Relaxed structures: BaLa on amorphous SiO2

The learned potential PET-MAD made the oxide and the electrode by melting and quenching. DFT then relaxed the atoms toward forces of 0.1 eV/Å.

A periodic stack of oxide and electrode (Ba12La12O68Si34), relaxed in r2SCAN:
126
Lattice="10.5 0 0 0 10.5 0 0 0 25.5103" pbc="T T T"
O 3.85 7.634 0.007
O 4.147 1.933 0.127
O 8.554 3.191 0.129
O 1.817 5.723 0.081
Si 2.256 7.295 0.115
O 6.462 7.779 0.335
O 8.8 9.063 0.414
Si 5.045 8.568 0.594
Si 2.831 2.598 0.741
O 6.651 1.444 0.973
Si 7.83 8.019 1.183
Si 8.01 2.256 1.337
O 1.741 8.138 1.404
O 2.009 1.502 1.59
O 8.704 6.671 1.553
O 3.261 3.803 1.736
O 9.145 1.188 1.822
O 4.841 8.764 2.198
O 7.586 3.267 2.548
O 7.333 8.449 2.673
O 0.035 9.484 2.806
Si 1.556 8.838 2.872
Si 9.798 0.417 3.109
Si 8.831 6.287 3.113
Si 2.017 1.212 3.185
Si 3.537 3.794 3.325
O 2.467 10.143 3.299
Si 5.869 8.539 3.448
O 5.131 3.872 3.567
O 9.915 5.1 3.582
O 0.488 1.358 3.731
Si 6.552 3.15 3.787
O 7.409 5.874 3.807
O 2.962 2.347 3.9
O 1.974 7.664 3.928
O 2.838 5.093 3.969
O 6.296 1.61 4.112
O 8.638 0.272 4.215
O 9.514 7.321 4.246
O 5.251 7.403 4.396
O 6.142 9.725 4.489
Si 7.144 0.425 4.846
Si 2.45 6.402 4.842
Si 10.093 5.966 5.004
O 7.205 3.722 5.177
Si 7.37 5.337 5.357
O 1.05 5.994 5.67
O 8.893 5.484 6.035
O 3.506 6.652 6.032
Si 5.109 7.331 6.13
O 6.21 5.937 6.279
O 7.275 0.68 6.41
Ba 9.291 2.414 7.067
Ba 4.769 1.577 7.18
Ba 7.87 9.14 8.087
Ba 1.773 6.172 8.595
Ba 6.766 5.238 9.213
La 4.319 8.739 9.733
La 1.492 1.088 10.165
La 8.368 1.279 10.847
La 4.811 1.472 11.082
La 0.209 3.823 11.476
La 3.816 5.231 11.713
La 10.126 8.459 11.799
La 6.68 8.844 12.041
La 3.023 8.981 12.455
Ba 7.551 5.407 13.36
La 0.387 0.962 13.57
La 2.994 2.813 13.676
La 1.211 6.203 13.848
Ba 6.873 1.529 14.334
Ba 9.373 8.717 16.051
Ba 4.351 5.681 16.37
Ba 10.303 3.603 16.46
Ba 3.286 10.045 16.579
O 2.398 10.132 19.107
O 4.812 4.486 19.344
O 7.84 0.347 19.422
O 3.171 2.227 19.425
Si 4.705 8.461 19.41
Ba 1.684 7.483 19.507
O 5.756 2.114 19.724
O 5.682 7.071 19.745
O 10.09 9.414 19.74
O 5.541 9.913 19.739
Si 4.45 3.025 20.031
Si 2.687 0.818 20.116
Si 6.405 0.711 20.152
Si 5.286 5.674 20.402
Si 8.611 9.827 20.406
O 1.244 1.036 20.908
O 3.836 8.479 20.962
O 7.651 8.673 21.011
Si 0.333 10.232 21.023
O 3.789 0.547 21.326
O 6.462 5.011 21.352
O 3.933 5.834 21.353
O 9.382 0.132 21.636
O 4.079 3.299 21.606
O 6.926 0.948 21.699
O 0.998 8.991 21.86
Si 4.076 9.627 22.087
Si 3.792 4.648 22.476
Si 6.942 8.474 22.489
O 5.604 9.419 22.665
O 6.36 7.032 22.829
Si 6.451 5.438 22.947
O 8.395 2.783 23.027
Si 7.433 1.475 23.145
O 2.33 4.759 23.153
O 2.969 9.672 23.325
Si 1.435 9.129 23.442
O 5.031 4.855 23.533
O 8.235 8.629 23.46
O 7.721 5.056 23.869
O 6.042 1.702 23.958
O 10.319 4.468 24.124
O 0.148 9.872 24.14
O 8.268 0.539 24.188
Si 8.795 3.867 24.182
O 1.537 7.746 24.237
Si 9.042 9.653 24.418
Si 1.412 4.569 24.495
O 1.847 3.146 25.112
Si 5.508 1.128 25.375
O 5.164 10.038 25.425

A periodic stack of oxide and electrode (Ba12La12O68Si34), relaxed in r2SCAN:
126
Lattice="10.5 0 0 0 10.5 0 0 0 26.1161" pbc="T T T"
O 4.012 0.397 0.134
O 1.63 6.053 0.25
O 3.025 3.812 0.58
O 5.57 8.785 0.79
Si 6.956 7.972 0.995
O 10.341 7.829 1.126
Si 4.591 9.95 1.297
O 8.087 9.077 1.363
Si 0.787 6.582 1.544
O 1.978 1.619 1.899
O 3.279 9.222 1.902
O 10.278 10.489 1.875
Si 2.853 2.996 1.978
Si 9.58 9.014 1.97
O 10.478 5.279 2.134
O 6.773 6.764 2.056
O 5.433 0.391 2.325
Si 0.588 1.156 2.667
O 4.303 2.754 2.674
O 4.23 6.842 2.71
O 1.726 7.189 2.723
O 10.299 2.607 2.833
Si 3.121 7.981 2.931
O 2.039 3.944 3.061
Si 0.391 4.095 3.174
Si 5.132 1.534 3.422
Si 5.744 6.723 3.362
O 9.491 8.547 3.496
O 0.91 0.517 4.119
O 6.441 2.154 4.149
O 6.001 8.169 4.07
O 4.014 0.903 4.446
O 5.73 5.5 4.363
O 3.192 8.688 4.386
O 0.096 4.572 4.685
Si 9.202 8.347 5.064
Si 3.686 9.988 5.231
O 8.078 4.18 5.284
Ba 3.773 4.25 5.265
O 9.147 6.727 5.336
Si 7.123 2.838 5.537
O 7.853 9.075 5.566
Si 9.383 5.11 5.661
Si 6.279 8.389 5.711
Si 0.808 10.496 5.666
O 0.045 9.014 5.788
O 5.095 9.673 5.985
O 2.373 10.299 6.159
O 8.031 1.738 6.315
O 5.854 3.235 6.445
O 0.044 1.072 6.542
O 9.71 5.096 7.222
Ba 6.512 5.705 7.359
Si 9.226 1.387 7.59
Ba 5.979 0.778 7.988
Ba 0.721 7.252 8.084
La 9.259 4.097 9.469
La 9.433 0.641 10.509
La 2.193 3.32 10.633
La 6.159 3.631 10.839
La 4.826 6.967 11.123
La 8.042 7.229 11.108
La 2.837 0.255 11.359
La 5.962 0.418 11.888
La 9.447 3.338 12.679
Ba 1.218 6.684 12.864
La 4.079 3.808 13.427
La 6.889 5.592 13.911
Ba 8.732 9.217 14.305
Ba 4.513 8.865 14.691
Ba 1.541 1.486 14.775
La 6.815 1.991 14.855
Ba 9.547 4.629 16.76
Ba 4.476 4.925 17.246
Ba 6.767 8.168 18.716
O 0.521 3.266 19.075
O 2.957 2.057 19.315
O 5.253 6.284 19.569
O 5.435 0.986 19.768
Si 1.437 2.113 19.875
Si 8.236 5.104 19.949
O 0.787 0.631 19.96
O 4.874 3.74 19.999
O 0.553 8.351 19.988
Si 4.356 2.223 20.129
O 8.926 6.685 20.265
Si 0.398 4.154 20.507
O 0.884 5.707 20.473
Si 5.384 5.176 20.696
Si 10.449 7.031 20.756
Si 0.617 9.763 20.826
O 9.351 4.195 21.005
O 6.977 4.995 21.137
Si 5.258 0.411 21.315
O 1.377 3.061 21.254
O 4.507 9.472 21.455
O 9.674 9.771 21.631
O 4.212 1.655 21.678
O 1.874 9.665 21.851
O 4.541 5.34 22.09
O 6.625 0.453 22.189
O 10.414 7.424 22.366
Si 3.259 9.116 22.479
O 3.203 7.528 22.781
Si 9.475 8.682 22.863
O 8.019 7.983 23.101
O 0.03 1.827 23.334
Ba 8.174 3.942 23.308
Si 4.168 6.329 23.324
Si 6.657 0.528 23.828
O 5.574 7.04 23.775
O 3.557 9.901 23.857
Si 6.827 7.967 24.224
O 9.85 9.641 24.155
O 8.109 1.183 24.301
O 5.346 1.373 24.292
Si 9.722 0.76 24.369
O 6.471 9.54 24.414
O 2.637 1.762 24.458
O 3.428 5.469 24.517
Si 1.112 2.276 24.556
Si 3.873 0.747 24.695
O 1.218 3.884 24.823
O 0.147 1.379 25.604
Si 2.354 4.83 25.582
O 7.337 7.367 25.637

A periodic stack of oxide and electrode (Ba12La12O68Si34), relaxed in r2SCAN:
126
Lattice="10.5 0 0 0 10.5 0 0 0 25.3386" pbc="T T T"
O 1.461 5.2 0.391
Si 1.615 9.16 0.466
Si 0.4 6.433 0.59
Si 4.185 2.655 0.819
O 3.986 4.302 0.824
O 1.277 7.71 1.047
O 6.222 8.317 1.076
Si 1.52 1.35 1.387
O 5.577 2.334 1.623
O 1.685 10.256 1.65
O 2.951 2.05 1.654
O 9.782 6.278 1.758
O 7.079 0.057 2.192
O 0.343 1.946 2.301
Si 6.749 8.973 2.47
Si 6.349 1.395 2.762
O 8.11 8.143 2.891
Si 9.227 6.983 3.113
Ba 6.04 4.816 3.171
O 7.353 2.435 3.505
O 5.587 8.89 3.618
O 5.273 0.939 3.86
Si 0.23 2.275 3.879
O 8.507 5.722 3.907
O 10.447 3.868 4.015
O 10.444 7.485 4.076
O 1.643 1.843 4.512
O 9.541 1.49 4.646
Si 4.912 10.038 4.632
O 3.25 10.17 4.669
Si 9.361 4.687 4.898
O 2.103 6.032 4.867
Si 8.002 2.039 5.144
O 4.367 4.487 5.116
Si 0.742 6.809 5.354
Si 2.551 0.932 5.482
O 8.28 3.693 5.524
Si 3.296 5.568 5.87
O 10.201 5.638 5.915
O 3.733 1.934 6.019
O 5.294 9.828 6.16
Si 4.178 3.418 6.447
O 1.081 7.811 6.537
O 4.051 6.726 6.629
O 1.802 0.337 6.759
O 2.853 4.344 6.934
Ba 9.829 9.766 6.936
La 3.32 8.834 7.332
O 5.38 3.421 7.454
Ba 6.338 1.032 8.059
Ba 0.55 6.048 8.886
Ba 5.6 5.64 9.024
Ba 1.989 1.793 9.148
Si 8.226 7.891 9.188
La 3.079 9.024 10.983
La 6.279 9.177 11.024
La 10.031 9.385 11.076
Ba 8.85 2.776 11.93
La 8.839 6.733 12.028
La 5.035 1.994 12.254
La 2.106 3.055 13.189
La 1.754 6.574 13.172
La 1.603 10.375 13.421
Ba 5.375 6.015 13.678
La 8.224 10.018 13.774
La 4.628 9.825 14.152
La 5.11 2.297 15.217
Si 7.814 1.19 16.098
Ba 9.127 4.288 16.065
Ba 0.779 0.874 16.912
Ba 7.947 8.934 17.605
O 7.678 1.17 17.965
O 5.241 2.377 18.031
O 10.319 3.028 18.054
O 0.224 9.224 18.073
Ba 4.08 4.541 18.243
Si 6.316 1.474 18.789
O 5.777 10.412 19.128
O 0.369 6.886 19.388
Si 0.188 3.354 19.533
Si 0.321 8.533 19.475
O 1.459 4.467 19.582
O 9.366 8.88 20.169
O 6.623 2.082 20.328
Si 1.262 5.908 20.309
O 0.769 2.068 20.399
O 4.248 8.713 20.435
O 9.534 4.051 20.5
O 2.75 6.56 20.476
O 1.575 8.902 20.491
Si 5.534 9.67 20.543
O 6.842 8.734 20.872
Si 2.888 8.106 21.026
Si 8.374 8.873 21.422
O 5.29 0.301 21.69
Si 6 1.782 21.789
O 0.582 5.696 21.77
Si 1.024 2.044 22.001
Si 9.951 4.532 22.008
O 4.974 2.969 22.228
O 8.481 10.276 22.194
O 2.592 2.166 22.344
O 8.824 7.687 22.402
O 2.952 8.057 22.639
O 0.574 0.669 22.705
O 0.17 3.252 22.699
O 8.772 5.149 22.936
O 7.004 1.671 23.068
Si 3.706 2.897 23.232
Si 7.914 0.432 23.557
Si 8.799 6.638 23.617
O 3.084 4.318 23.708
O 5.258 8.235 23.907
Si 3.68 8.002 24.073
Si 0.17 0.593 24.264
O 9.127 1.016 24.444
O 7.235 9.763 24.444
O 10.13 6.692 24.535
O 7.514 7.037 24.527
O 4.174 2.145 24.618
O 3.512 6.592 24.843
Si 6.579 8.34 24.826
O 0.418 9.58 24.784
O 3.032 9.141 25.022
Si 2.975 5.114 25.118
O 1.105 1.574 25.167

A periodic stack of oxide and electrode (Ba12La12O68Si34), relaxed in r2SCAN:
126
Lattice="10.5 0 0 0 10.5 0 0 0 25.2601" pbc="T T T"
Si 1.798 2.418 0.084
Si 7.638 4.131 0.288
O 6.361 5.13 0.323
O 3.802 8.941 0.505
O 0.368 2.904 0.704
O 8.986 4.863 0.803
Si 4.922 5.544 0.954
O 2.907 2.408 1.24
O 8.603 9.258 1.231
O 7.384 2.875 1.283
Si 10.318 4.23 1.448
O 0.992 5.34 1.406
O 4.887 6.931 1.814
O 4.481 4.365 1.944
Si 3.771 8.113 1.931
O 2.296 7.492 2.092
O 5.236 1.873 2.359
Si 3.962 2.896 2.355
Si 1.039 6.586 2.442
O 10.147 7.412 2.356
Si 9.452 8.856 2.55
Si 6.755 2.349 2.67
O 9.989 3.959 3.025
O 0.139 9.876 2.965
O 3.99 9.068 3.198
O 7.751 1.223 3.32
O 3.327 3.048 3.826
O 6.614 3.502 3.828
O 8.354 8.879 3.761
O 1.12 5.881 3.912
O 7.497 6.375 3.921
O 1.759 1.064 4.215
Si 0.195 4.612 4.336
Si 0.671 10.395 4.423
Si 7.37 7.899 4.561
Si 4.475 9.22 4.745
Si 8.349 1.086 4.838
O 5.878 8.358 4.807
Si 2.32 2.428 4.938
O 4.882 0.275 4.967
O 9.853 0.628 5.07
O 1.01 3.462 5.084
Si 8.075 5.816 5.35
Si 6.896 3.335 5.417
O 9.562 5.204 5.357
O 1.139 9.245 5.425
O 8.348 2.586 5.52
O 7.353 0.218 5.764
O 8.037 7.341 6.017
O 3.555 8.721 5.958
O 7.046 4.801 6.075
Si 5.842 0.716 6.208
O 5.838 2.39 6.177
O 2.758 2.278 6.439
Si 2.068 9.295 6.968
Ba 0.244 2.102 7.543
O 5.457 0.214 7.64
Ba 10.09 7.38 7.968
Ba 4.912 8.324 8.384
Ba 4.194 2.352 8.573
La 1.676 9.705 9.953
La 2 6.082 10.91
Ba 7.726 4.712 11.22
La 1.195 2.81 11.441
Ba 8.22 0.433 12.384
La 10.37 7.685 12.405
La 4.191 8.085 12.624
La 4.324 1.11 12.664
La 4.079 4.314 12.683
La 1.825 0.165 14.009
La 10.397 4.055 13.998
La 1.982 6.782 14.724
Ba 7.056 6.707 15.3
La 5.918 2.78 15.399
La 2.367 3.008 15.521
Ba 4.593 9.994 16.628
Ba 0.197 10.363 17.592
O 6.913 5.436 17.729
Ba 3.929 5.715 17.769
Ba 9.951 5.859 18.024
Si 4.286 2.578 18.104
O 2.747 3.125 18.818
O 5.32 3.703 19.021
Si 6.726 4.519 19.03
O 8.049 3.517 19.146
O 0.109 3.648 19.459
O 1.922 5.52 19.579
Si 1.738 3.942 19.794
O 9.537 1.328 19.995
Si 9.257 2.925 20.049
O 1.241 10.355 20.059
O 8.663 7.067 20.336
O 6.633 5.465 20.411
Ba 2.598 8.103 20.549
Si 10.035 7.991 20.583
Si 10.467 0.286 20.905
O 9.513 9.476 21.187
O 1.8 3.373 21.342
Si 7.523 6.467 21.313
O 8.854 3.263 21.571
O 0.19 7.296 22.038
O 6.739 7.75 21.976
O 0.323 0.984 22.358
O 8.23 5.664 22.528
O 2.529 5.397 22.673
Si 1.574 4.074 22.768
Si 8.925 4.235 22.845
O 0.018 4.412 23.138
O 5.1 9.6 23.237
Si 6.474 8.645 23.292
O 3.46 7.671 23.376
O 1.169 9.236 23.439
Si 0.404 7.791 23.557
Si 0.634 0.234 23.757
O 7.613 9.569 23.916
Si 2.788 6.312 23.964
O 2.183 3.337 24.072
O 8.04 3.613 24.061
Si 4.427 8.566 24.329
O 9.557 7.984 24.415
O 1.328 6.802 24.451
O 5.834 7.717 24.5
O 9.797 0.143 24.653
O 1.715 0.941 24.708
Si 8.866 9.364 24.902
O 3.762 5.692 25.073

A periodic stack of oxide and electrode (Ba12La12O68Si34), relaxed in r2SCAN:
126
Lattice="10.5 0 0 0 10.5 0 0 0 25.1345" pbc="T T T"
O 1.74 1.597 0.083
Si 0.879 2.984 0.25
O 7.701 9.868 0.235
Si 1.109 5.912 0.289
O 4.855 8.315 0.34
O 1.52 4.389 0.731
O 1.044 9.574 0.686
Si 5.773 5.142 1.217
O 4.328 5.905 1.244
O 10.228 2.628 1.343
O 7.027 6.205 1.456
O 0.922 6.981 1.504
Si 4.327 7.499 1.647
Si 7.837 10.156 1.829
Si 1.395 8.496 1.856
O 2.978 8.272 2.072
O 9.368 0.08 2.203
O 8.983 4.734 2.193
O 6.813 0.871 2.253
O 6.2 4.318 2.592
Si 9.813 3.458 2.65
Si 7.574 5.32 2.762
O 7.448 8.894 2.796
O 5.225 7.412 3
O 0.734 9.111 3.235
Si 10.428 0.025 3.434
Si 5.835 0.789 3.546
O 1.081 1.219 3.542
O 0.683 3.84 3.472
O 5.168 9.83 3.593
O 4.607 1.822 3.675
O 8.912 2.583 3.691
Si 6.149 8.536 3.754
O 7.731 5.727 4.279
Si 1.265 2.627 4.396
O 9.553 0.29 4.818
O 6.7 0.91 4.942
O 2.735 3.011 4.915
Si 9.249 1.879 5.129
Si 4.016 2.023 5.196
O 6.359 8.082 5.251
Ba 5.329 5.606 5.372
O 0.175 2.538 5.629
O 5.298 2.849 5.954
O 3.627 0.809 6.126
O 8.168 2.459 6.204
Si 6.611 1.858 6.285
Ba 9.487 5.334 6.271
Ba 2.699 9.015 6.871
Ba 6.917 8.958 7.614
O 6.469 1.135 7.684
Ba 3.986 1.828 8.852
Ba 8.039 1.904 9.766
La 5.742 5.949 9.912
La 2.272 6.124 9.942
Si 4.2 8.759 10.082
La 9.238 6.306 10.338
La 0.981 9.317 10.295
La 1.001 2.647 11.485
La 6.916 8.73 11.927
La 3.947 0.299 12.451
La 7.464 4.583 12.591
La 3.869 4.07 12.665
La 3.901 7.447 12.836
La 0.191 9.14 13.199
La 0.593 5.393 13.694
Ba 7.738 1.336 15.378
Ba 1.341 1.808 15.372
Ba 7.893 6.935 15.736
Ba 3.925 9.141 16.312
Ba 4.681 4.688 17.04
Si 0.452 4.558 17.175
O 7.138 5.248 17.661
O 1.352 5.936 17.702
O 1.51 3.222 17.769
O 9.657 4.436 18.269
O 2.312 0.767 18.762
Si 8.193 4.91 18.814
O 2.281 8.322 18.803
Si 9.644 0.678 18.852
Si 1.808 6.718 19.04
Si 1.581 2.271 19.108
O 0.172 9.843 19.191
Si 1.75 9.816 19.425
O 0.115 1.867 19.615
O 3.086 5.768 19.596
O 8.492 6.255 19.723
O 7.479 3.853 19.874
Ba 6.968 8.631 19.992
O 8.445 0.447 20.089
O 0.607 6.695 20.096
O 2.405 3.175 20.211
O 4.868 3.935 20.414
Si 3.315 4.464 20.594
Si 9.629 6.921 20.734
O 2.386 9.88 20.928
Si 6.354 3.439 20.955
O 9.091 8.372 20.977
O 6.583 1.837 21.245
Si 8.022 1.071 21.508
O 9.146 2.077 22.091
O 2.969 5.035 22.087
O 9.662 6.108 22.15
O 2.223 7.66 22.243
O 6.483 4.124 22.407
Si 2.498 9.262 22.409
O 7.836 10.438 22.683
Si 2.97 6.399 22.963
O 3.971 9.376 23.119
O 4.515 6.831 23.237
O 1.487 10.095 23.346
O 6.44 8.533 23.409
Si 9.143 6.513 23.622
Si 9.417 2.254 23.668
O 8.943 8.122 23.844
Si 7.813 9.287 23.847
O 0.177 3.235 23.938
Si 7.099 4.24 23.889
O 7.796 5.688 23.928
Si 4.932 8.276 23.856
O 9.912 0.819 24.35
O 8.07 2.97 24.256
O 2.299 6.331 24.421
Si 0.924 0.254 24.705
O 10.216 5.949 24.667
O 5.907 4.278 24.997

A periodic stack of oxide and electrode (Ba12La12O68Si34), relaxed in r2SCAN:
126
Lattice="10.5 0 0 0 10.5 0 0 0 24.0817" pbc="T T T"
O 5.81 3.569 0.008
O 5 9.747 0.307
O 7.399 0.217 0.372
O 8.761 3.216 0.516
O 2.58 4.817 0.485
Si 6.239 5.027 0.563
Si 3.426 6.198 0.551
Si 3.601 0.005 0.686
O 4.919 5.834 1.026
Si 10.245 7.164 0.988
O 2.449 9.421 0.965
O 0.235 5.624 1.124
O 0.706 2.982 1.225
O 8.659 7.219 1.274
Si 1.324 4.469 1.46
Si 9.681 2.622 1.732
O 2.901 7.052 1.841
Si 7.774 0.576 1.909
O 9.369 1.006 1.881
O 7.169 5.171 1.901
O 3.707 0.894 2.012
O 0.489 8.083 2.093
Si 2.055 8.413 2.147
O 7.105 1.96 2.433
Si 7.997 6.457 2.55
O 4.82 3.204 2.791
O 7.271 9.893 2.876
O 1.866 4.481 2.993
O 9.469 3.384 3.122
Si 4.013 1.837 3.245
O 6.826 7.379 3.207
Si 6.188 2.57 3.608
O 9.105 6.168 3.642
O 2.372 9.054 3.592
Si 6.573 8.854 3.925
Ba 4.94 5.62 3.978
O 4.927 8.774 4.022
O 2.709 2.216 4.095
O 5.254 1.301 4.171
Si 1.949 3.662 4.395
O 6.622 3.65 4.653
Si 9.445 3.05 4.786
Si 3.471 8.717 4.781
O 0.64 3.025 5.06
O 0.718 6.139 5.181
O 3.205 7.152 5.213
Si 9.532 6.131 5.309
O 2.795 4.605 5.405
O 7.203 8.988 5.369
O 9.152 4.504 5.574
Ba 0.893 0.386 5.702
O 3.17 9.698 5.982
Si 2.102 6.095 6.102
Ba 7.362 3.297 7.158
La 7.978 8.184 7.298
Ba 3.468 8.552 8.327
Ba 2.669 4.268 9.251
La 10.051 0.444 10.037
La 6.554 5.956 10.29
La 10.229 7.706 10.471
La 6.436 2.323 10.788
La 6.71 9.375 10.918
La 9.104 4.028 11.152
Ba 3.053 0.346 12.051
La 4.37 6.938 12.597
La 9.154 0.145 12.906
La 0.982 7.574 13.21
La 5.851 3.885 13.307
La 7.985 6.863 13.341
Ba 1.572 3.886 13.442
Ba 5.939 10.363 15.406
Ba 8.555 3.073 15.794
Ba 1.849 10.368 16.299
Ba 4.074 6.195 16.715
O 6.948 1.399 17.188
Ba 8.579 7.64 17.923
Si 5.42 8.785 18.149
O 9.082 2.065 18.386
Si 7.427 1.732 18.654
O 5.978 7.134 18.689
O 1.397 1.926 18.794
O 4.116 2.602 19.047
O 6.721 3.148 19.148
Si 10.337 2.073 19.392
O 0.898 5.863 19.421
O 4.922 5.054 19.541
O 5.436 9.51 19.679
Si 2.703 2.293 19.768
Si 5.289 3.488 19.793
O 7.277 0.794 19.959
O 8.004 8.751 19.993
O 10.255 3.517 20.148
Si 5.816 6.326 20.075
O 10.16 0.832 20.382
Si 6.873 9.76 20.43
O 2.298 3.686 20.489
Si 0.944 4.551 20.462
O 7.198 5.705 20.697
Si 1.166 6.839 20.742
O 2.666 7.365 20.704
O 2.966 1.136 20.839
O 0.139 8.034 20.992
O 5.135 7.157 21.286
O 5.212 3.333 21.411
O 0.976 5.547 21.763
Si 3.746 7.753 21.842
Si 10.254 0.565 21.969
O 3.616 9.349 22.017
Si 2.75 0.208 22.132
O 6.586 9.674 22.073
Si 7.907 5.827 22.165
O 1.185 10.401 22.247
O 7.544 2.608 22.316
O 8.491 7.294 22.286
Si 9.719 8.295 22.323
O 9.021 4.657 22.408
O 9.288 9.855 22.425
O 10.04 2.02 22.666
Si 5.986 2.744 22.698
O 5.471 1.272 22.957
Si 8.898 3.136 22.993
O 6.825 5.754 23.347
O 3.403 7.02 23.252
Si 6.173 10.403 23.438
O 3.076 0.918 23.545
O 0.081 7.822 23.627

A periodic stack of oxide and electrode (Ba12La12O68Si34), relaxed in r2SCAN:
126
Lattice="10.5 0 0 0 10.5 0 0 0 26.3049" pbc="T T T"
Si 7.554 8.812 0.079
O 7.018 7.29 0.312
O 2.282 7.095 0.486
O 5.502 5.074 0.689
Si 3.464 8.132 0.883
Si 5.229 3.527 1.07
O 9.339 3.603 1.175
O 6.689 2.859 1.264
Si 0.248 4.402 1.341
Si 6.037 6.469 1.313
O 8.156 9.411 1.443
O 1.553 3.467 1.555
O 4.721 7.376 1.565
O 2.979 9.259 1.915
Si 8.129 2.908 2.013
O 8.571 1.398 2.287
O 4.18 3.389 2.308
O 2.51 1.264 2.47
Si 2.649 2.868 2.587
O 0.106 5.383 2.612
O 6.891 6.13 2.651
Si 8.49 10.351 2.713
Si 2.859 10.323 3.113
O 9.921 9.924 3.281
O 7.885 3.749 3.38
Si 7.49 5.237 3.872
O 7.376 10.181 3.875
O 4.217 0.037 3.975
O 0.323 7.58 3.977
O 2.296 3.357 4.076
Si 10.419 6.036 4.074
O 1.799 9.768 4.183
Si 0.324 9.144 4.367
O 8.838 5.905 4.491
O 4.998 7.449 4.671
O 6.286 5.11 4.972
O 0.926 5.328 5.135
Si 2.204 4.348 5.341
O 3.613 5.195 5.429
Si 5.003 5.982 5.421
Si 7.235 10.452 5.468
Si 4.375 0.33 5.56
O 5.907 0.854 5.752
O 10.327 9.307 5.885
O 8.526 0.583 6.145
Si 5.366 8.239 6.082
O 6.851 8.935 6.108
O 3.317 1.341 6.17
O 0.629 1.283 6.397
O 4.287 9.399 6.383
O 2.017 3.503 6.696
Si 10.01 0.142 6.91
O 5.317 6.773 6.899
Si 2.007 1.881 7.033
Ba 8.383 8.4 8.459
O 2.229 1.548 8.57
Ba 5.3 5.628 9.459
Ba 4.549 0.797 9.581
Ba 0.187 5.525 10.087
Ba 0.345 0.809 10.292
Ba 3.189 8.035 12.118
Ba 7.271 3.103 12.4
Ba 7.196 8.251 12.427
Ba 2.96 3.638 12.588
La 10.408 8.393 13.75
La 10.134 4.91 13.987
La 3.064 0.33 14.218
La 10.144 0.943 14.539
La 5.988 0.299 15.188
La 2.639 6.671 15.527
La 5.134 3.762 15.812
La 5.828 6.894 15.772
La 9.797 7.156 16.345
La 1.684 3.099 16.572
La 8.258 3.526 16.686
La 2.297 9.639 17.372
Ba 8.444 9.931 18.168
O 8.649 4.459 18.728
O 9.815 6.848 18.868
Si 0.486 8.147 19.076
Ba 5.085 1.847 19.282
O 2.857 0.445 19.422
Ba 3.272 6.3 19.506
Si 9.37 5.51 19.651
O 1.106 2.372 19.932
O 0.284 4.876 20.28
O 9.895 8.956 20.294
Si 2 1.13 20.551
Si 0.31 3.396 20.903
O 8.498 5.943 20.958
O 9.329 2.839 21.13
O 0.996 0.244 21.492
O 3.065 1.956 21.567
O 6.819 2.358 21.562
Si 10.138 9.842 21.599
O 8.807 0.323 21.699
Si 8.378 1.838 21.93
O 6.494 7.119 22.131
O 3.738 7.124 22.289
O 1.044 3.418 22.364
O 3.408 4.53 22.43
Si 7.785 6.138 22.354
Si 2.601 3.108 22.625
O 7.178 4.744 22.921
Si 6.84 3.188 23.032
Si 5.21 7.418 23.037
O 10.155 9.014 22.991
Si 3.465 5.86 23.366
O 8.173 2.332 23.496
O 8.773 6.789 23.46
O 5.36 8.883 23.654
O 5.499 2.955 23.85
O 2.908 2.617 24.126
O 4.889 6.203 24.126
Si 9.578 8.029 24.13
O 2.237 5.89 24.384
O 4.513 0.625 24.626
Si 4.357 2.209 24.715
O 0.329 7.517 25.011
Si 5.015 9.666 25.03
O 8.602 8.81 25.161
Si 1.345 6.448 25.635
O 3.863 8.848 25.793
O 6.32 9.775 25.963
O 4.456 2.742 26.208
O 0.504 5.242 26.29
